Relaxed structures from a DFT study of these cases:
- an In vacancy with added H near the interface of amorphous HfO2 on amorphous In2O3
- an In vacancy near the interface of amorphous HfO2 on amorphous In2O3

They can include metastable forms and reference structures, such as a clean host or a free molecule. Learned potentials proposed many of the starting structures, and made any amorphous part.

A periodic cell (Hf40In51O158, charge +1), relaxed in r2SCAN:
249
Lattice="11 0 0 0 11 0 0 0 26.2338" pbc="T T T"
O 10.889 9.518 0.024
Hf 7.697 8.194 0.243
O 5.849 9.527 0.227
Hf 5.453 5.603 0.267
O 9.514 7.202 0.293
O 10.947 4.591 0.421
O 1.062 0.867 0.539
O 3.777 6.577 0.536
In 9.821 0.253 0.631
O 7.732 0.877 0.721
In 1.726 5.749 0.751
O 2.692 3.73 0.979
O 2.805 9.742 1.126
In 5.723 0.4 1.363
In 0.744 2.91 1.362
In 4.328 8.371 1.504
O 3.774 1.334 1.576
O 6.394 7.301 1.65
O 8.649 9.363 1.706
O 9.888 2.002 1.884
In 10.69 8.393 1.947
In 7.928 2.92 2.012
O 5.519 4.704 2.039
O 1.502 7.379 2.156
In 2.124 0.202 2.464
O 6.092 2.087 2.604
In 4.18 3.147 2.671
O 8.233 4.82 2.898
O 1.009 4.859 2.875
O 0.175 10.261 3.081
O 1.345 2.007 3.249
O 5.584 10.212 3.185
In 6.475 5.97 3.421
In 7.434 9.219 3.362
O 4.225 7.574 3.479
In 10.107 5.359 3.582
O 10.06 7.486 3.79
In 10.263 1.467 3.918
In 2.334 6.529 3.859
O 8.228 2.087 4.078
O 3.489 4.579 4.163
In 6.3 1.012 4.533
O 7.177 7.579 4.497
O 2.643 10.596 4.499
O 4.304 2.065 4.62
In 1.583 3.649 4.614
O 10.439 3.472 4.751
In 4.201 9.11 4.94
O 7.865 10.516 4.911
In 0.76 9.643 5.056
O 6.376 5.023 5.386
O 2.205 8.106 5.378
In 8.266 3.584 5.562
O 9.19 5.484 5.639
O 1.296 5.609 5.602
O 10.642 0.501 5.707
In 8.976 7.519 5.667
In 4.752 3.738 5.833
In 3.154 0.93 6.111
O 5.046 10.788 6.149
O 6.626 2.41 6.21
O 1.772 2.543 6.362
O 10.354 8.931 6.502
O 4.602 7.977 6.711
In 8.935 10.542 6.671
In 10.762 4.886 6.943
In 6.023 6.356 7.083
In 2.583 6.749 7.055
O 4.141 5.226 7.24
O 7.584 7.904 7.179
O 9.575 3.127 7.441
In 0.289 1.627 7.525
O 4.157 2.351 7.535
O 1.819 10.895 7.587
In 5.948 1.25 7.79
O 10.119 6.492 8.15
In 5.682 9.237 8.094
O 7.354 10.627 8.058
O 1.531 4.954 8.194
O 10.08 0.143 8.429
O 7.27 5.204 8.616
In 0.364 9.29 8.566
In 3.093 3.727 8.672
O 1.678 7.678 8.68
In 8.342 7.17 9.017
O 4.693 10.892 9.031
O 5.903 7.41 9.075
In 8.413 3.534 9.312
O 1.485 2.218 9.352
In 2.659 0.372 9.519
O 6.812 2.111 9.47
In 0.547 6.024 9.675
O 9.546 8.848 9.696
In 8.584 10.915 9.979
O 10.13 4.459 10.079
O 4.324 4.492 10.194
In 6 5.761 10.327
O 1.41 9.971 10.416
O 9.247 1.919 10.717
In 5.626 0.968 10.835
In 0.181 2.879 11.004
O 6.806 10.248 10.959
O 7.945 7.013 11.144
O 3.609 1.234 11.191
O 1.487 4.597 11.393
O 7.213 4.403 11.515
O 3.383 6.97 11.49
O 0.43 7.119 11.453
In 9.607 8.265 11.764
In 1.942 8.584 11.827
In 3.426 4.875 12.015
O 4.792 7.089 11.967
O 9.173 10.313 12.033
In 8.185 2.731 12.438
O 6.604 1.412 12.614
O 0.886 1.659 12.734
O 10.057 3.818 12.924
In 0.224 5.529 12.946
In 7.86 5.791 12.921
In 2.988 1.931 13.016
O 4.441 3.385 13.119
In 7.293 10.502 13.101
O 0.362 9.051 13.32
O 9.516 6.915 13.447
O 3.269 8.968 13.427
In 10.469 10.934 13.492
O 6.342 8.65 13.643
O 9.267 1.621 14.019
O 3.801 5.693 13.994
Hf 4.575 7.591 14.089
O 1.521 4.02 14.161
O 7.296 3.654 14.314
O 6.338 6.122 14.348
O 3.738 0.802 14.544
Hf 0.114 2.679 14.591
O 8.974 9.505 14.659
Hf 5.314 4.153 14.796
O 0.731 6.422 14.802
In 2.335 10.255 14.807
O 6.998 0.368 15.144
O 6.219 8.585 15.125
O 0.647 0.564 15.153
Hf 10.458 8.043 15.156
Hf 2.38 5.472 15.53
Hf 7.977 2.21 15.643
O 9.712 3.632 15.722
O 1.204 8.848 15.805
O 3.544 3.772 15.901
O 3.452 7.223 15.974
O 9.016 6.451 16.095
O 5.897 2.596 16.226
Hf 4.938 0.598 16.253
Hf 7.062 6.826 16.303
O 3.784 9.874 16.404
Hf 8.172 10.111 16.495
O 9.272 0.822 16.611
O 0.949 2.53 16.573
O 5.695 5.315 16.596
O 9.868 8.937 16.969
Hf 9.346 4.769 17.303
Hf 2.488 8.531 17.334
Hf 0.205 0.855 17.422
O 1.878 5.11 17.422
O 7.149 8.468 17.368
O 8.04 3.231 17.522
O 6.376 10.938 17.506
O 3.649 1.226 17.645
Hf 2.611 3.119 17.678
Hf 6.253 4.027 17.999
O 1.373 10.3 18.035
O 0.853 7.451 18.129
O 7.585 5.701 18.172
O 4.43 3.5 18.549
O 10.645 4.504 18.739
O 8.563 10.182 18.783
O 1.514 1.684 18.943
O 10.099 1.568 19.023
Hf 10.284 8.635 18.974
Hf 6.565 9.705 19.08
O 3.242 9.017 19.216
Hf 2.939 0.133 19.395
Hf 1.296 5.84 19.37
O 5.862 7.894 19.501
O 2.155 3.89 19.648
O 3.237 6.262 19.632
O 9.053 7.313 19.769
O 4.987 10.763 19.877
Hf 0.241 2.966 20.125
O 6.183 4.502 20.065
Hf 7.167 6.446 20.226
Hf 8.97 0.561 20.4
O 10.562 10.018 20.398
Hf 4.129 3.69 20.531
O 7.239 1.804 20.565
O 0.489 7.546 20.61
Hf 4.066 7.674 20.611
O 3.68 1.72 20.775
O 7.218 10.248 21.011
O 0.32 4.972 21.15
O 8.49 5.167 21.243
O 2.013 10.731 21.219
O 9.601 2.502 21.314
Hf 5.662 0.793 21.523
O 5.519 6.628 21.579
Hf 7.505 3.499 21.795
Hf 9.918 6.582 21.851
Hf 0.904 9.146 21.851
O 1.11 2.498 21.967
O 3.234 4.737 21.968
O 7.856 7.598 21.966
O 5.417 2.869 22.115
O 2.788 8.037 22.126
O 9.282 0.171 22.371
O 10.031 8.565 22.683
O 4.285 10.943 22.712
Hf 2.52 1.1 22.805
Hf 8.049 9.584 22.88
Hf 1.339 4.479 23.003
O 6.525 4.779 23.194
O 0.611 6.472 23.204
Hf 10.253 1.795 23.262
Hf 6.605 6.786 23.427
O 6.796 0.315 23.484
O 8.238 2.764 23.476
Hf 4.483 4.425 23.604
O 6.17 8.822 23.603
O 0.832 0.555 23.724
O 3.033 2.843 23.796
O 9.149 6.304 23.883
O 1.178 9.01 23.909
O 10.775 3.671 23.983
O 4.669 6.424 24.112
Hf 2.657 7.306 24.122
O 2.544 5.241 24.445
Hf 5.052 10.31 24.527
Hf 10.464 7.888 24.736
O 3.15 0.466 24.846
O 8.559 9.03 24.808
O 3.544 8.945 24.945
O 9.4 1.122 25.002
Hf 7.465 1.774 25.084
In 9.399 4.75 25.301
O 5.502 1.162 25.544
O 4.98 3.922 25.509
O 6.938 6.562 25.476
O 1.24 7.292 25.638
Hf 1.806 10.146 25.586
In 3.563 2.288 25.864
O 7.885 3.556 26.139

A periodic cell (Hf40In51O158, charge +1), relaxed in r2SCAN:
249
Lattice="11 0 0 0 11 0 0 0 26.2338" pbc="T T T"
O 10.859 9.476 0.009
O 9.524 7.097 0.235
Hf 7.705 8.103 0.248
O 5.797 9.391 0.297
Hf 5.73 5.387 0.354
O 10.993 4.535 0.454
In 1.861 5.606 0.516
O 3.992 6.312 0.479
O 1.018 0.844 0.589
In 9.799 0.214 0.687
O 7.721 0.821 0.734
O 2.717 3.631 1.011
O 2.744 9.728 1.086
In 4.128 8.212 1.274
In 5.747 0.274 1.442
In 0.742 2.877 1.454
O 6.633 7.016 1.599
O 3.814 1.264 1.652
O 8.688 9.302 1.676
In 10.835 8.278 1.863
O 9.85 1.96 1.997
O 1.686 7.225 1.974
In 7.911 2.939 2.114
O 5.7 4.503 2.144
In 2.12 0.173 2.47
O 6.184 1.924 2.691
In 4.288 3.025 2.756
O 1.076 4.761 2.934
O 8.353 4.846 2.873
O 0.296 10.09 3.035
O 1.331 1.95 3.326
O 4.362 7.482 3.274
O 5.713 10.182 3.317
In 6.588 5.946 3.444
In 7.577 9.246 3.391
In 10.193 5.288 3.63
In 2.469 6.415 3.722
O 10.153 7.412 3.691
In 10.222 1.519 4.045
O 3.607 4.485 4.196
O 8.243 2.271 4.256
O 7.234 7.599 4.536
O 2.783 10.613 4.502
In 6.468 1.004 4.691
O 4.487 1.997 4.731
In 1.677 3.598 4.665
In 4.334 9.055 4.733
O 10.532 3.491 4.928
O 8.147 10.605 4.862
In 0.919 9.624 5.006
O 2.363 8.051 5.146
O 6.501 4.997 5.403
O 1.443 5.611 5.571
In 9.115 7.612 5.554
O 10.789 0.49 5.72
O 9.295 5.585 5.728
In 4.906 3.667 5.916
In 8.364 3.651 5.851
In 3.364 0.828 6.189
O 5.24 10.627 6.156
O 2.019 2.578 6.443
O 10.588 8.886 6.444
O 6.764 2.393 6.453
O 4.701 7.883 6.502
In 9.033 10.431 6.755
In 2.788 6.751 6.887
In 10.931 5.072 6.962
In 6.113 6.37 7.008
O 7.964 8.487 7.094
O 4.297 5.161 7.297
In 0.449 1.681 7.479
O 4.303 2.225 7.604
O 9.841 3.295 7.603
O 2.05 10.906 7.636
In 5.812 9.355 7.827
In 6.151 1.475 8.244
O 1.659 5.008 8.179
O 10.295 0.202 8.333
O 1.683 7.716 8.321
O 7.555 10.906 8.334
O 7.457 5.218 8.372
In 0.573 9.415 8.494
In 3.05 3.587 8.555
O 10.034 6.189 8.573
O 6.185 7.538 8.786
In 8.356 7.463 8.985
O 4.887 10.839 9.112
O 1.598 2.131 9.351
In 9.117 4.175 9.453
In 2.876 0.332 9.642
O 9.753 9.022 9.632
In 1 6.241 9.715
O 6.614 2.768 9.758
In 8.957 0.135 9.952
In 6.138 4.949 9.953
O 4.248 3.991 10.218
O 1.546 9.929 10.385
O 9.508 2.088 10.584
O 10.841 4.61 10.565
O 2.83 6.787 10.839
In 0.52 2.717 11.125
O 7.963 7.531 11.061
In 5.266 2.229 11.306
O 7.964 4.543 11.265
O 4.993 10.192 11.386
O 3.462 1.27 11.457
O 0.358 7.136 11.486
O 5.631 5.939 11.688
In 9.718 8.365 11.738
In 2.031 8.463 11.756
In 3.692 5.275 11.933
O 8.979 10.37 11.932
O 6.925 1.223 12.02
O 1.947 4.086 12.048
O 5.692 9.425 12.091
In 8.352 2.772 12.375
In 7.506 6.195 12.584
In 0.073 5.434 12.746
O 0.797 1.444 12.872
O 4.597 3.433 13.04
O 10.183 3.627 13.072
In 2.759 2.386 13.234
In 7.297 10.593 13.23
O 0.289 9.094 13.255
O 9.414 6.924 13.396
O 3.199 8.955 13.402
In 10.353 10.903 13.486
O 9.094 1.472 14.028
O 7.085 3.178 14.136
O 3.878 5.917 14.146
O 1.499 3.721 14.509
O 6.801 5.69 14.463
O 3.543 0.927 14.575
O 0.734 6.327 14.617
O 8.806 9.463 14.583
In 2.142 10.346 14.644
Hf 10.956 2.554 14.718
Hf 5.405 4.178 14.775
Hf 4.191 7.916 14.803
O 6.089 8.145 14.969
O 6.785 0.285 15.122
Hf 10.397 7.901 15.066
O 0.45 0.475 15.282
Hf 2.321 5.347 15.514
Hf 7.85 2.157 15.688
O 9.508 3.551 15.738
O 1.171 8.78 15.677
O 3.566 3.752 15.935
O 3.766 9.649 16.073
Hf 4.809 0.588 16.197
O 9.117 6.445 16.183
Hf 7.067 6.773 16.214
O 5.814 2.551 16.269
O 3.241 7.062 16.379
Hf 8.09 10.036 16.473
O 9.116 0.781 16.639
O 5.63 5.348 16.608
O 0.759 2.45 16.732
O 9.845 8.989 16.892
Hf 9.262 4.723 17.341
O 1.705 4.976 17.383
O 7.177 8.433 17.356
Hf 2.234 8.533 17.377
Hf 0.038 0.766 17.486
O 6.238 10.864 17.47
O 3.492 1.047 17.604
O 7.908 3.201 17.566
Hf 2.511 3.052 17.675
Hf 6.133 4.01 17.991
O 0.715 7.383 18.076
O 1.215 10.227 18.09
O 7.539 5.653 18.181
O 4.351 3.323 18.57
O 10.537 4.451 18.796
O 8.503 10.165 18.786
Hf 10.156 8.614 18.931
O 1.439 1.608 19.017
O 9.987 1.551 19.07
Hf 6.511 9.681 19.059
O 3.183 9.029 19.162
Hf 1.198 5.771 19.343
O 5.801 7.873 19.436
Hf 2.868 0.113 19.454
O 2.084 3.845 19.638
O 3.131 6.226 19.58
O 8.962 7.296 19.769
O 4.932 10.731 19.908
O 6.072 4.468 20.049
Hf 0.169 2.914 20.155
Hf 7.103 6.407 20.182
O 10.478 9.967 20.382
Hf 8.899 0.528 20.457
Hf 4.066 3.636 20.541
O 0.406 7.484 20.544
Hf 3.998 7.644 20.514
O 7.182 1.774 20.618
O 3.614 1.668 20.823
O 7.172 10.22 21.028
O 0.255 4.916 21.169
O 8.414 5.128 21.22
O 1.921 10.71 21.262
O 9.544 2.461 21.369
O 5.445 6.611 21.484
Hf 5.61 0.751 21.551
Hf 7.44 3.474 21.832
Hf 9.856 6.528 21.835
Hf 0.833 9.081 21.791
O 1.053 2.461 22.007
O 3.163 4.687 21.979
O 7.787 7.551 21.983
O 2.743 8.057 22.03
O 5.351 2.837 22.134
O 9.259 0.128 22.425
O 9.982 8.508 22.646
Hf 2.466 1.071 22.846
O 4.237 10.908 22.754
Hf 8.011 9.539 22.899
Hf 1.288 4.439 23.008
O 0.673 6.487 23.119
O 6.44 4.776 23.174
Hf 10.202 1.786 23.321
Hf 6.43 6.797 23.356
O 6.754 0.299 23.538
O 8.172 2.754 23.523
Hf 4.42 4.386 23.622
O 6.118 8.826 23.608
O 0.8 0.586 23.849
O 2.99 2.81 23.828
O 1.137 9.03 23.848
O 9.26 6.237 23.87
O 4.506 6.435 23.899
O 10.729 3.668 24.015
Hf 2.592 7.296 24.003
O 2.472 5.205 24.504
Hf 5.014 10.287 24.56
Hf 10.449 7.855 24.688
O 8.555 8.979 24.797
O 3.139 0.439 24.88
O 3.489 8.888 24.955
O 9.363 1.16 25.076
Hf 7.416 1.767 25.141
In 9.405 4.777 25.393
O 6.894 6.546 25.36
O 5.014 3.837 25.487
Hf 1.736 10.144 25.548
O 5.484 1.078 25.632
O 1.236 7.281 25.587
In 3.576 2.23 25.911
O 7.786 3.636 26.216

A periodic cell (Hf40In51O158, charge +1), relaxed in r2SCAN:
249
Lattice="11 0 0 0 11 0 0 0 26.2338" pbc="T T T"
O 10.907 9.502 0.034
Hf 5.428 5.489 0.161
O 9.546 7.195 0.317
Hf 7.76 8.218 0.287
O 5.853 9.521 0.281
O 10.975 4.573 0.423
O 1.069 0.878 0.543
In 9.818 0.225 0.706
O 3.852 6.525 0.654
O 7.691 0.942 0.839
In 1.763 5.728 0.757
O 2.741 3.72 0.978
O 2.821 9.776 1.101
In 0.747 2.896 1.389
In 5.711 0.421 1.453
In 4.342 8.391 1.466
O 3.809 1.378 1.643
O 8.728 9.411 1.743
O 5.71 4.682 1.947
O 6.613 7.517 1.905
O 9.881 1.968 1.968
In 7.92 2.888 2.036
In 10.737 8.367 1.967
O 1.552 7.358 2.143
In 2.13 0.208 2.449
In 4.233 3.274 2.665
O 8.411 4.819 2.686
O 6.07 2.127 2.818
O 1.125 4.778 2.83
O 0.262 10.184 3.095
O 1.309 1.957 3.25
In 6.74 5.917 3.331
O 5.667 10.306 3.292
In 7.42 9.103 3.38
In 10.231 5.229 3.541
O 4.234 7.865 3.482
O 10.224 7.371 3.818
In 2.466 6.651 3.851
In 10.285 1.505 4.029
O 3.684 4.91 4.064
O 8.287 2.215 4.239
In 1.828 3.608 4.546
In 6.472 1.013 4.612
O 7.367 7.477 4.641
O 2.62 10.748 4.583
O 3.75 2.502 4.708
O 10.689 3.452 4.811
O 7.972 10.485 4.838
In 4.247 9.398 4.933
In 0.854 9.666 5.06
O 6.427 5.107 5.307
O 9.258 5.316 5.509
O 2.35 8.145 5.457
O 1.448 5.568 5.574
O 10.568 0.402 5.768
In 8.155 3.637 5.783
In 9.467 7.299 5.8
In 4.73 3.992 5.892
O 4.998 0.237 6.028
In 3.045 1.129 6.206
O 6.441 2.571 6.21
In 6.266 6.956 6.449
O 1.525 2.65 6.585
O 10.653 8.873 6.567
O 4.944 8.525 6.693
In 8.878 10.209 6.671
In 10.988 4.504 6.792
In 2.563 6.696 7.036
O 8.08 8.139 7.136
O 4.439 5.672 7.229
O 9.517 2.99 7.524
In 0.116 1.442 7.589
O 4.057 2.582 7.585
O 1.773 10.934 7.696
In 5.819 1.395 7.799
O 10.153 6.209 7.79
O 7.289 10.816 7.904
O 1.652 4.979 8.249
O 7.327 5.016 8.469
In 5.804 9.38 8.488
In 0.468 9.246 8.565
O 9.984 10.861 8.554
O 6.258 7.396 8.739
O 1.831 7.674 8.701
In 8.394 6.895 8.883
O 4.52 0.004 9.029
In 2.786 3.466 9
In 5.355 5.653 9.261
In 8.494 3.576 9.399
O 1.229 2.079 9.484
In 0.448 6.174 9.511
O 6.85 1.943 9.603
In 2.498 0.341 9.695
O 10.03 8.025 9.75
In 8.368 0.166 9.892
O 4.42 4.072 10.138
O 10.309 4.503 10.11
O 1.494 9.728 10.503
O 6.661 10.002 10.46
In 5.429 0.832 10.849
O 9.202 1.995 10.796
O 4.038 6.763 10.788
O 7.836 6.726 11.04
In 0.144 2.912 11.185
O 3.479 1.307 11.274
O 6.909 5.731 11.274
In 2.673 8.206 11.32
O 7.747 4.447 11.494
O 0.97 6.909 11.494
O 1.95 4.157 11.682
In 10.266 8.294 11.779
O 9.11 10.137 11.776
In 3.865 5.091 11.97
In 7.909 2.397 12.441
O 6.65 0.796 12.489
In 7.193 9.719 12.667
O 0.747 1.681 12.807
In 2.836 2.345 13.033
O 10.118 3.976 13.035
In 0.613 5.455 12.98
O 4.588 3.533 13.148
O 5.697 8.522 13.081
O 9.742 6.907 13.318
O 3.05 8.788 13.284
O 0.226 9.167 13.442
In 8.453 5.277 13.5
In 10.063 10.875 13.589
O 9.169 1.674 13.989
O 7.23 3.441 14.135
O 4.031 5.974 14.112
O 1.568 3.929 14.314
O 3.452 0.953 14.47
O 8.675 9.408 14.515
In 2.107 10.266 14.46
O 6.839 5.889 14.617
Hf 4.545 8.069 14.583
Hf 0.062 2.627 14.651
Hf 5.389 4.286 14.87
O 0.813 6.406 14.853
O 0.431 0.515 15.147
Hf 10.49 8.005 15.139
O 6.81 0.457 15.25
Hf 2.474 5.505 15.625
Hf 7.886 2.159 15.707
O 9.598 3.662 15.676
O 6.243 8.395 15.73
O 1.221 8.836 15.733
O 3.852 9.725 15.777
O 3.582 3.81 15.931
Hf 4.812 0.528 16.055
O 5.886 2.696 16.243
O 9.172 6.476 16.198
O 3.361 7.183 16.33
Hf 7.935 10.026 16.39
Hf 7.108 6.816 16.488
O 9.107 0.762 16.55
O 0.841 2.446 16.608
O 5.634 5.382 16.743
O 9.94 9.269 16.796
Hf 0.087 0.718 17.366
Hf 9.348 4.724 17.352
O 1.777 5.029 17.424
Hf 2.239 8.483 17.405
O 6.077 10.561 17.422
O 3.615 1.098 17.556
O 8.011 3.195 17.561
Hf 2.56 3.057 17.661
O 7.779 8.341 17.757
O 1.453 10.342 17.932
Hf 6.207 3.99 18.03
O 0.634 7.462 18.147
O 7.629 5.603 18.272
O 4.391 3.362 18.563
O 10.61 4.425 18.8
Hf 9.837 8.608 18.769
O 8.423 10.37 18.771
O 1.5 1.635 18.933
O 10.083 1.503 19.021
Hf 6.524 9.646 19.107
O 3.205 9.003 19.187
Hf 2.917 0.108 19.377
Hf 1.207 5.793 19.417
O 5.829 7.8 19.428
O 2.12 3.844 19.649
O 3.146 6.243 19.612
O 9.057 7.164 19.893
O 4.953 10.714 19.916
Hf 0.231 2.878 20.137
O 6.095 4.464 20.104
O 10.44 9.831 20.241
Hf 7.126 6.382 20.278
Hf 8.93 0.548 20.413
Hf 4.072 3.612 20.531
O 7.194 1.757 20.589
Hf 4.027 7.633 20.572
O 0.532 7.36 20.714
O 3.634 1.654 20.812
O 7.179 10.194 21.057
O 0.288 4.864 21.199
O 1.914 10.688 21.198
O 9.575 2.433 21.333
O 8.435 5.089 21.298
Hf 5.629 0.727 21.556
O 5.479 6.643 21.62
Hf 7.458 3.435 21.832
Hf 0.829 9.053 21.756
Hf 9.892 6.496 21.867
O 1.068 2.41 21.999
O 3.195 4.693 21.965
O 7.817 7.55 22.003
O 5.37 2.816 22.148
O 2.781 7.992 22.11
O 9.324 0.077 22.369
O 10.01 8.487 22.67
O 4.254 10.861 22.73
Hf 2.482 1.022 22.812
Hf 8.041 9.527 22.893
Hf 1.306 4.398 23.042
O 6.496 4.734 23.227
Hf 10.224 1.719 23.299
O 0.542 6.372 23.293
O 6.771 0.267 23.509
O 8.207 2.679 23.491
Hf 6.612 6.74 23.483
Hf 4.444 4.362 23.576
O 6.185 8.767 23.684
O 0.822 0.524 23.821
O 2.973 2.792 23.799
O 9.064 6.27 23.929
O 1.163 8.963 23.857
O 10.737 3.596 24.019
Hf 2.647 7.274 24.088
O 4.679 6.343 24.195
O 2.542 5.205 24.451
Hf 5.05 10.27 24.56
Hf 10.476 7.845 24.733
O 8.597 9.02 24.826
O 3.159 0.42 24.852
O 3.538 8.887 24.953
O 9.349 1.046 25.056
Hf 7.439 1.74 25.121
In 9.401 4.72 25.335
O 4.966 3.803 25.464
O 5.496 1.101 25.597
O 6.904 6.59 25.592
O 1.28 7.294 25.646
Hf 1.78 10.107 25.552
In 3.522 2.22 25.881
O 7.867 3.531 26.13

A periodic cell (Hf40In51O158, charge +1), relaxed in r2SCAN:
249
Lattice="11 0 0 0 11 0 0 0 26.2338" pbc="T T T"
O 10.894 9.514 0.025
O 9.53 7.16 0.232
Hf 7.722 8.207 0.198
O 5.887 9.518 0.195
Hf 5.507 5.567 0.3
O 0.016 4.619 0.458
In 9.845 0.262 0.613
O 1.086 0.848 0.571
In 1.827 5.758 0.617
O 3.877 6.577 0.626
O 7.749 0.9 0.738
O 2.738 3.729 0.996
O 2.827 9.678 1.136
In 5.747 0.386 1.359
In 0.792 2.918 1.397
O 3.8 1.32 1.591
In 4.43 8.397 1.593
O 6.497 7.314 1.694
O 8.685 9.343 1.671
O 9.922 2.007 1.88
In 10.721 8.369 1.92
In 7.952 2.915 2.03
O 5.607 4.649 2.056
O 1.507 7.282 2.144
In 2.155 0.17 2.459
O 6.127 2.042 2.632
In 4.209 3.135 2.688
O 1.082 4.828 2.933
O 8.302 4.819 2.886
O 5.545 10.062 3.061
O 0.236 10.194 3.101
O 1.394 1.985 3.272
In 7.421 9.138 3.291
In 6.544 5.94 3.418
O 4.306 7.525 3.545
In 10.174 5.293 3.598
O 10.041 7.408 3.706
In 10.295 1.432 3.895
In 2.416 6.485 3.856
O 8.275 2.114 4.101
O 3.549 4.582 4.184
In 6.369 1.028 4.535
O 7.167 7.562 4.549
O 2.707 10.581 4.496
O 4.344 2.109 4.621
O 10.493 3.421 4.732
In 1.642 3.627 4.663
O 7.933 10.501 4.76
In 4.29 9.102 4.998
In 0.866 9.636 5.091
O 6.496 4.985 5.364
O 2.306 8.073 5.371
In 8.379 3.567 5.639
In 9.041 7.477 5.571
O 10.674 0.464 5.679
O 9.344 5.456 5.748
O 1.373 5.58 5.664
In 4.859 3.723 5.855
O 5.12 10.88 5.991
In 3.217 0.932 6.09
O 6.723 2.394 6.259
O 1.847 2.549 6.423
O 10.401 8.867 6.452
In 8.958 10.47 6.561
O 4.711 8.065 6.842
In 6.105 6.428 6.92
In 2.733 6.728 7.042
In 10.908 4.898 7.104
O 4.301 5.224 7.23
O 7.749 7.786 7.176
In 0.336 1.537 7.497
O 4.273 2.31 7.54
O 9.739 3.075 7.45
O 1.839 10.874 7.518
In 6.003 1.105 7.734
O 7.367 10.494 7.882
O 1.739 4.975 8.25
O 10.073 0.046 8.373
O 10.402 6.501 8.367
O 7.554 4.97 8.528
In 5.825 9.056 8.543
O 1.765 7.734 8.567
In 0.283 9.173 8.562
In 3.133 3.574 8.691
In 8.478 6.981 8.94
O 4.598 10.792 8.935
O 6.06 7.04 9.033
O 1.529 2.148 9.345
In 8.629 3.344 9.349
In 2.586 0.26 9.512
O 6.984 1.763 9.515
O 9.494 8.762 9.732
In 1.024 6.061 9.853
In 8.536 10.832 9.874
O 10.37 4.407 9.971
In 6.104 5.2 10.053
O 4.309 4.29 10.283
O 6.696 9.839 10.402
O 1.302 9.902 10.398
In 5.543 0.588 10.741
O 9.401 1.795 10.728
In 0.296 2.862 11.022
O 2.998 6.945 11.037
O 7.805 7.324 11.069
O 3.592 1.105 11.196
O 7.541 4.171 11.313
O 1.599 4.55 11.529
O 0.316 7.108 11.484
O 6.908 6.585 11.757
In 9.635 8.309 11.848
In 1.936 8.534 11.827
O 8.858 10.282 12.04
In 3.53 5.278 12.051
In 8.039 2.382 12.306
O 6.527 0.992 12.475
O 0.929 1.794 12.769
In 3.058 2.135 12.907
O 9.931 3.962 12.96
In 0.272 5.562 12.979
O 4.39 3.694 13.142
In 8.132 5.26 13.214
O 5.621 8.802 13.184
O 0.144 9.089 13.294
In 7.084 10.151 13.305
O 9.459 6.878 13.45
O 3.008 9.039 13.497
In 10.196 10.909 13.541
O 9.195 1.67 13.958
O 7.144 3.442 14.089
O 3.999 6.096 14.144
O 1.444 4.124 14.27
O 3.603 1.022 14.553
Hf 0.072 2.731 14.579
O 6.765 5.903 14.656
Hf 4.492 8.15 14.669
O 8.758 9.44 14.664
In 2.174 10.458 14.748
O 0.782 6.564 14.763
Hf 5.329 4.328 14.868
O 0.449 0.606 15.112
O 6.869 0.402 15.166
Hf 10.421 8.059 15.169
Hf 7.902 2.24 15.63
Hf 2.391 5.58 15.57
O 9.592 3.684 15.657
O 1.161 8.923 15.736
O 6.18 8.427 15.79
O 3.527 3.897 15.92
O 3.829 9.798 16.01
Hf 4.872 0.636 16.172
O 5.859 2.666 16.224
O 9.191 6.56 16.28
O 3.302 7.241 16.335
Hf 7.097 6.851 16.488
Hf 8.037 10.12 16.524
O 9.12 0.872 16.562
O 0.853 2.513 16.564
O 5.614 5.398 16.759
O 9.997 9.382 16.896
Hf 9.346 4.77 17.324
Hf 0.078 0.829 17.395
O 1.706 5.105 17.389
Hf 2.248 8.587 17.393
O 7.985 3.252 17.495
O 6.186 10.731 17.469
O 3.624 1.204 17.597
Hf 2.532 3.167 17.658
O 7.789 8.403 17.767
O 1.483 10.468 17.895
Hf 6.2 4.026 18.04
O 0.644 7.54 18.131
O 7.616 5.642 18.265
O 4.362 3.458 18.562
O 10.584 4.496 18.8
Hf 9.9 8.653 18.822
O 8.445 10.432 18.787
O 1.477 1.735 18.928
O 10.065 1.601 19.024
Hf 6.537 9.708 19.134
O 3.165 9.091 19.195
Hf 2.906 0.198 19.386
Hf 1.186 5.878 19.391
O 5.812 7.869 19.381
O 2.105 3.943 19.646
O 3.126 6.316 19.582
O 9.042 7.217 19.894
O 4.945 10.766 19.915
Hf 0.22 2.973 20.144
O 6.088 4.513 20.097
Hf 7.12 6.441 20.243
O 10.468 9.935 20.246
Hf 8.925 0.634 20.418
Hf 4.06 3.7 20.54
Hf 4.011 7.71 20.527
O 7.186 1.83 20.58
O 0.493 7.459 20.659
O 3.636 1.738 20.789
O 7.183 10.264 21.046
O 0.272 4.95 21.198
O 1.907 10.787 21.2
O 9.569 2.517 21.329
O 8.414 5.157 21.282
O 5.465 6.705 21.546
Hf 5.618 0.805 21.552
Hf 0.835 9.136 21.744
Hf 7.437 3.51 21.83
Hf 9.882 6.559 21.849
O 1.079 2.512 22
O 3.186 4.765 21.997
O 7.8 7.616 21.985
O 2.768 8.088 22.057
O 5.356 2.875 22.152
O 9.319 0.156 22.36
O 10.007 8.556 22.639
O 4.242 10.947 22.723
Hf 2.466 1.093 22.831
Hf 8.045 9.592 22.877
Hf 1.304 4.479 23.047
O 6.459 4.803 23.198
O 0.618 6.482 23.245
Hf 10.228 1.819 23.281
Hf 6.526 6.817 23.409
O 6.775 0.338 23.488
O 8.202 2.772 23.487
Hf 4.439 4.426 23.623
O 6.176 8.846 23.633
O 0.806 0.622 23.805
O 2.988 2.851 23.825
O 1.157 9.061 23.829
O 9.161 6.316 23.884
O 10.739 3.691 24.03
Hf 2.639 7.34 24.025
O 4.599 6.449 24.054
O 2.503 5.264 24.52
Hf 5.045 10.323 24.533
Hf 10.482 7.903 24.686
O 8.603 9.061 24.795
O 3.142 0.451 24.876
O 3.539 8.945 24.888
O 9.369 1.13 25.005
Hf 7.453 1.806 25.104
In 9.421 4.838 25.384
O 4.973 3.929 25.519
O 6.905 6.587 25.461
O 5.499 1.173 25.562
O 1.303 7.416 25.628
Hf 1.819 10.084 25.586
In 3.555 2.268 25.879
O 7.891 3.599 26.162
